Relaxed surfaces of Co5Pt4 (I4/mmm)

Miller indices refer to the conventional cell with roughly a = 2.7 Å, c = 32.7 Å. A slab's termination, or an adsorbate's site, needn't be the most stable one. Unless it was free, the lattice is the bulk crystal's, which may come from another functional.

A (109) slab (25 Co and 20 Pt atoms, net moment 58.1 μB), relaxed in r2SCAN:
45
Lattice="2.6712 0 0 -1.3356 20.3986 0 0 0 23.0181" pbc="T T F"
Pt -0.019 2.499 7.134
Co 1.309 0.127 7.237
Co 1.339 4.729 7.22
Pt 0.008 7.086 7.156
Co 1.357 9.323 7.239
Pt 0.02 11.677 7.171
Pt 0.038 16.259 7.229
Co 1.371 13.911 7.29
Co 1.394 18.478 7.426
Pt -0.01 0.89 9.331
Co 1.325 3.149 9.309
Pt -0.013 5.467 9.338
Co 1.328 7.737 9.323
Co 1.333 12.337 9.331
Pt -0.007 10.06 9.356
Pt 0.008 14.657 9.409
Co 1.345 16.933 9.375
Co 0.018 18.962 9.358
Co 0.003 17.458 11.407
Co 1.332 1.655 11.491
Pt -0.002 3.944 11.505
Co 1.336 6.232 11.509
Pt 0.002 8.519 11.513
Co 1.339 10.809 11.527
Pt -0.004 13.094 11.521
Pt 1.34 19.769 11.497
Co 1.333 15.404 11.611
Co -0.01 15.93 13.643
Pt 1.328 18.206 13.609
Co 1.338 0.127 13.687
Pt 0.007 2.404 13.662
Co 1.343 4.727 13.695
Pt 0.013 6.997 13.68
Co 1.346 9.314 13.709
Pt 0.01 11.574 13.687
Co 1.318 13.901 13.66
Co -0.058 14.385 15.592
Co -0.036 18.951 15.728
Pt -0.02 0.787 15.847
Co 1.314 3.141 15.779
Co 1.332 7.735 15.798
Co 1.362 12.337 15.781
Pt 1.298 16.604 15.789
Pt -0.008 5.377 15.862
Pt 0.019 9.965 15.884

A (107) slab (25 Co and 20 Pt atoms, net moment 58.1 μB), relaxed in r2SCAN:
45
Lattice="2.6712 0 0 -1.3356 18.9478 0 0 0 25.4403" pbc="T T F"
Co 0.012 6.306 7.31
Pt 1.347 4.134 7.354
Co -0.021 1.88 7.73
Pt -0.041 18.611 7.858
Co 1.31 16.311 8.191
Pt -0.011 14.091 8.309
Co 1.333 11.762 8.61
Pt 0.008 9.551 8.697
Co 1.333 7.28 8.965
Co 0.002 5.232 9.405
Pt 1.319 2.902 9.746
Co -0.008 0.585 9.93
Pt -0.003 17.279 10.221
Co 1.338 14.957 10.41
Pt 0.01 12.7 10.635
Co 1.337 10.369 10.817
Pt 0.003 8.09 11.053
Co 1.338 5.771 11.368
Co -0.007 3.794 11.819
Pt 1.331 1.537 12.033
Co 1.334 18.225 12.326
Pt 0 15.958 12.515
Co 1.336 13.676 12.72
Pt 0 11.394 12.926
Co 1.338 9.126 13.114
Pt 0.004 6.866 13.408
Co 1.343 4.61 13.621
Co -0.002 2.633 14.073
Pt 1.332 0.314 14.387
Co 1.335 16.983 14.623
Pt -0.01 14.651 14.806
Co 1.333 12.394 15.031
Pt 0.003 10.073 15.219
Co 1.343 7.819 15.51
Pt 0.016 5.502 15.694
Co 1.334 3.172 16.035
Co 0.002 1.123 16.476
Pt -0.008 17.8 16.743
Co 1.338 15.59 16.83
Pt 0.011 13.261 17.131
Co 1.361 11.041 17.249
Pt 0.041 8.74 17.583
Co 1.357 6.524 17.71
Co 1.324 2.098 18.131
Pt -0.011 4.27 18.086

A (105) slab (50 Co and 40 Pt atoms, net moment 115.9 μB), relaxed in r2SCAN:
90
Lattice="2.6712 0 0 0 35.5645 0 0 0 26.5984" pbc="T T F"
Co 0 35.369 7.309
Pt 1.336 33.231 7.619
Co 0 7.867 7.744
Pt 0 15.462 7.733
Co 1.336 25.596 7.72
Pt 1.336 5.699 7.983
Pt 0 23.425 7.978
Co 0 31.022 8.293
Co 1.336 13.304 8.363
Co 0 3.469 8.63
Co 1.336 21.219 8.627
Pt 1.336 28.845 8.625
Pt 0 11.111 8.685
Pt 1.336 1.279 8.899
Pt 0 19.038 9.029
Co 1.336 8.93 9.303
Co 0 26.672 9.269
Co 0 34.511 9.527
Co 1.336 16.764 9.581
Co 0 6.962 9.923
Co 1.336 24.713 9.911
Pt 1.336 32.291 10.133
Pt 0 14.556 10.218
Pt 1.336 4.698 10.478
Pt 0 22.461 10.494
Co 0 30.014 10.599
Co 1.336 12.261 10.674
Co 0 2.428 10.943
Co 1.336 20.193 10.96
Pt 0 10.07 11.238
Pt 1.336 27.821 11.193
Pt 1.336 0.204 11.449
Pt 0 17.98 11.525
Co 1.336 7.805 11.802
Co 0 25.567 11.78
Co 1.336 15.77 12.142
Co 0 33.535 12.065
Co 0 5.871 12.435
Co 1.336 23.639 12.439
Pt 0 13.529 12.645
Pt 1.336 31.293 12.571
Pt 1.336 3.646 12.901
Pt 0 21.427 12.928
Co 0 29.099 13.108
Co 1.336 11.33 13.174
Co 0 1.437 13.424
Co 1.336 19.232 13.491
Pt 0 9.121 13.697
Pt 1.336 26.904 13.671
Pt 0 17.038 14.027
Pt 1.336 34.802 13.953
Co 1.336 6.896 14.163
Co 0 24.692 14.159
Co 1.336 14.796 14.534
Co 0 32.561 14.457
Co 0 4.961 14.797
Co 1.336 22.764 14.819
Pt 0 12.562 15.149
Pt 1.336 30.351 15.073
Pt 1.336 2.696 15.36
Pt 0 20.51 15.405
Co 0 28.138 15.639
Co 1.336 10.338 15.655
Co 0 0.506 15.924
Co 1.336 18.317 15.999
Pt 0 8.069 16.121
Pt 1.336 25.87 16.104
Pt 1.336 33.775 16.381
Pt 0 16.04 16.465
Co 1.336 5.805 16.675
Co 0 23.618 16.687
Co 0 31.567 17.017
Co 1.336 13.82 17.071
Co 0 3.837 17.296
Co 1.336 21.659 17.329
Pt 1.336 29.293 17.57
Pt 0 11.488 17.7
Pt 1.336 1.655 17.913
Co 1.336 9.297 17.968
Pt 0 19.486 17.974
Co 0 27.112 17.971
Co 0 35.027 18.236
Co 1.336 17.309 18.305
Pt 0 7.067 18.616
Pt 1.336 24.906 18.621
Co 1.336 4.899 18.854
Co 0 22.735 18.879
Pt 1.336 32.869 18.866
Pt 0 15.1 18.979
Co 1.336 12.962 19.29

A (103) slab (20 Co and 16 Pt atoms, net moment 46.6 μB), relaxed in r2SCAN with the first 18 atoms held:
36
Lattice="2.6712 0 0 -1.3356 16.9608 0 0 0 25.4854" pbc="T T F"
Co 1.336 8.445 10.538
Co 0 3.001 10.589
Pt 0 14.199 10.562
Pt 1.336 0.869 11.445
Co 1.336 12.067 11.418
Co 0 6.623 11.469
Pt 1.336 4.495 12.326
Pt 0 9.942 12.276
Co 1.336 15.699 12.301
Co 1.336 7.814 13.133
Co 0 2.37 13.184
Pt 0 13.568 13.158
Pt 1.336 0.238 14.04
Co 1.336 11.436 14.014
Co 0 5.992 14.065
Pt 1.336 3.863 14.922
Pt 0 9.311 14.872
Co 1.336 15.068 14.897
Co 1.27 16.868 7.366
Pt -0.055 14.78 7.961
Pt 1.283 1.512 8.835
Co 1.312 12.667 8.919
Co -0.017 7.191 9.124
Pt -0.004 10.577 9.638
Pt 1.313 5.104 9.71
Co 1.325 16.332 9.683
Co 1.348 7.205 15.745
Co 0.002 1.744 15.803
Pt 0.011 12.895 15.769
Co 1.354 10.82 16.536
Co 0 5.341 16.572
Pt 0.025 16.568 16.65
Pt 0.021 8.71 17.486
Pt 1.352 3.297 17.575
Co 1.356 6.587 18.04
Co 0.024 1.208 18.118

A (109) slab (20 Co and 16 Pt atoms, net moment 46.3 μB), relaxed in r2SCAN:
36
Lattice="2.6712 0 0 -1.3356 20.3986 0 0 0 20.8599" pbc="T T F"
Pt 0.01 2.496 7.155
Co 1.329 4.734 7.224
Pt -0.018 7.083 7.169
Co 1.3 9.317 7.238
Pt -0.051 11.665 7.168
Pt 0.015 16.264 7.229
Co 1.355 0.138 7.274
Co 1.317 13.906 7.254
Co 1.34 18.477 7.403
Pt 0.016 0.91 9.35
Co 1.353 3.168 9.332
Pt 0.015 5.469 9.341
Co 1.331 7.747 9.34
Pt -0.011 10.058 9.347
Co 1.308 12.344 9.325
Co 0.01 18.983 9.317
Pt -0.028 14.647 9.367
Co 1.322 16.944 9.372
Co 1.364 1.693 11.535
Pt 0.011 3.979 11.513
Co 1.34 6.291 11.52
Pt -0.015 8.569 11.519
Co 1.318 10.87 11.528
Pt -0.016 13.128 11.51
Co 1.326 15.453 11.543
Co 0.013 17.493 11.488
Pt 1.364 19.79 11.493
Co -0.005 15.96 13.457
Co 1.354 0.132 13.606
Co 1.371 4.721 13.622
Co 1.342 9.304 13.636
Co 1.316 13.9 13.586
Pt 1.32 18.173 13.631
Pt 0.051 2.373 13.692
Pt 0.018 6.954 13.691
Pt -0.01 11.542 13.705

A (109) slab with O added as an adsorbate (40 Co, 1 O and 32 Pt atoms, net moment 94.7 μB), relaxed in r2SCAN with the first 36 atoms held:
73
Lattice="5.3424 0 0 -1.3356 20.3986 0 0 0 20.8599" pbc="T T F"
Pt 0.01 2.496 5.905
Pt 2.681 2.496 5.905
Pt -0.018 7.083 5.919
Pt 2.654 7.083 5.919
Pt -0.051 11.665 5.918
Pt 2.62 11.665 5.918
Co 1.355 0.138 6.024
Co 4.027 0.138 6.024
Co 1.329 4.734 5.974
Co 4 4.734 5.974
Co 1.3 9.317 5.988
Co 3.971 9.317 5.988
Co 1.317 13.906 6.004
Co 3.988 13.906 6.004
Pt 0.015 16.264 5.979
Pt 2.687 16.264 5.979
Co 1.34 18.477 6.153
Co 4.012 18.477 6.153
Pt 0.016 0.91 8.1
Pt 2.687 0.91 8.1
Co 1.353 3.168 8.082
Co 4.024 3.168 8.082
Pt 0.015 5.469 8.091
Pt 2.686 5.469 8.091
Co 1.331 7.747 8.09
Co 4.002 7.747 8.09
Pt -0.011 10.058 8.097
Pt 2.66 10.058 8.097
Co 1.308 12.344 8.075
Co 3.979 12.344 8.075
Pt -0.028 14.647 8.117
Pt 2.643 14.647 8.117
Co 1.322 16.944 8.122
Co 3.994 16.944 8.122
Co 0.01 18.983 8.067
Co 2.681 18.983 8.067
Co 4.046 15.502 10.236
Co 0.016 17.529 10.197
Co 2.647 17.509 10.208
Pt 1.352 19.8 10.241
Pt 4.025 19.798 10.241
Co 1.353 1.692 10.281
Co 4.027 1.694 10.283
Pt 0.003 3.969 10.263
Pt 2.676 3.969 10.263
Co 1.339 6.282 10.266
Co 4.006 6.279 10.267
Pt -0.019 8.552 10.261
Pt 2.653 8.557 10.265
Co 1.331 10.883 10.255
Co 3.986 10.885 10.254
Pt -0.014 13.139 10.292
Pt 2.658 13.189 10.332
Co 1.247 15.48 10.253
Co 2.653 15.911 12.113
Co -0.042 15.95 12.272
Co 1.345 0.1 12.376
Co 4.017 0.109 12.357
Pt 0.04 2.341 12.439
Pt 2.709 2.345 12.438
Co 1.357 4.68 12.376
Co 4.034 4.68 12.38
Pt 0.011 6.907 12.433
Pt 2.682 6.908 12.433
Co 1.341 9.226 12.393
Co 4.003 9.225 12.401
Pt -0.019 11.417 12.41
Pt 2.651 11.44 12.426
Pt 1.313 18.161 12.364
Pt 3.98 18.162 12.358
Co 1.387 13.814 12.483
Co 3.926 13.794 12.509
O -0.007 14.537 13.467

A (109) slab with O added as an adsorbate (40 Co, 1 O and 32 Pt atoms, net moment 95 μB), relaxed in r2SCAN with the first 36 atoms held:
73
Lattice="5.3424 0 0 -1.3356 20.3986 0 0 0 20.8599" pbc="T T F"
Pt 0.01 2.496 5.905
Pt 2.681 2.496 5.905
Pt -0.018 7.083 5.919
Pt 2.654 7.083 5.919
Pt -0.051 11.665 5.918
Pt 2.62 11.665 5.918
Co 1.355 0.138 6.024
Co 4.027 0.138 6.024
Co 1.329 4.734 5.974
Co 4 4.734 5.974
Co 1.3 9.317 5.988
Co 3.971 9.317 5.988
Co 1.317 13.906 6.004
Co 3.988 13.906 6.004
Pt 0.015 16.264 5.979
Pt 2.687 16.264 5.979
Co 1.34 18.477 6.153
Co 4.012 18.477 6.153
Pt 0.016 0.91 8.1
Pt 2.687 0.91 8.1
Co 1.353 3.168 8.082
Co 4.024 3.168 8.082
Pt 0.015 5.469 8.091
Pt 2.686 5.469 8.091
Co 1.331 7.747 8.09
Co 4.002 7.747 8.09
Pt -0.011 10.058 8.097
Pt 2.66 10.058 8.097
Co 1.308 12.344 8.075
Co 3.979 12.344 8.075
Pt -0.028 14.647 8.117
Pt 2.643 14.647 8.117
Co 1.322 16.944 8.122
Co 3.994 16.944 8.122
Co 0.01 18.983 8.067
Co 2.681 18.983 8.067
Pt 1.357 19.775 10.225
Pt 4.031 19.772 10.224
Co 1.355 1.685 10.278
Co 4.03 1.685 10.28
Pt 0.006 3.964 10.258
Pt 2.68 3.965 10.258
Co 1.339 6.273 10.271
Co 4.009 6.272 10.267
Pt -0.013 8.541 10.26
Pt 2.655 8.543 10.262
Co 1.323 10.844 10.26
Co 3.997 10.847 10.269
Pt -0.006 13.114 10.267
Pt 2.654 13.114 10.266
Co 1.324 15.443 10.27
Co 2.665 17.439 10.281
Co 0.028 17.455 10.301
Co 3.994 15.422 10.35
Co 4.037 0.151 12.346
Co 4.018 13.811 12.315
Co -0.067 16.001 12.304
Co 2.71 15.992 12.303
Co 1.333 0.147 12.36
Pt 0.042 2.37 12.44
Pt 2.714 2.368 12.436
Co 1.362 4.695 12.367
Co 4.035 4.694 12.376
Pt 0.011 6.917 12.438
Pt 2.682 6.917 12.44
Co 1.344 9.234 12.404
Co 4.009 9.235 12.388
Pt -0.009 11.441 12.433
Pt 2.664 11.459 12.428
Co 1.303 13.727 12.432
Pt 3.996 18.22 12.387
Pt 1.325 18.29 12.402
O 1.324 15.307 13.367
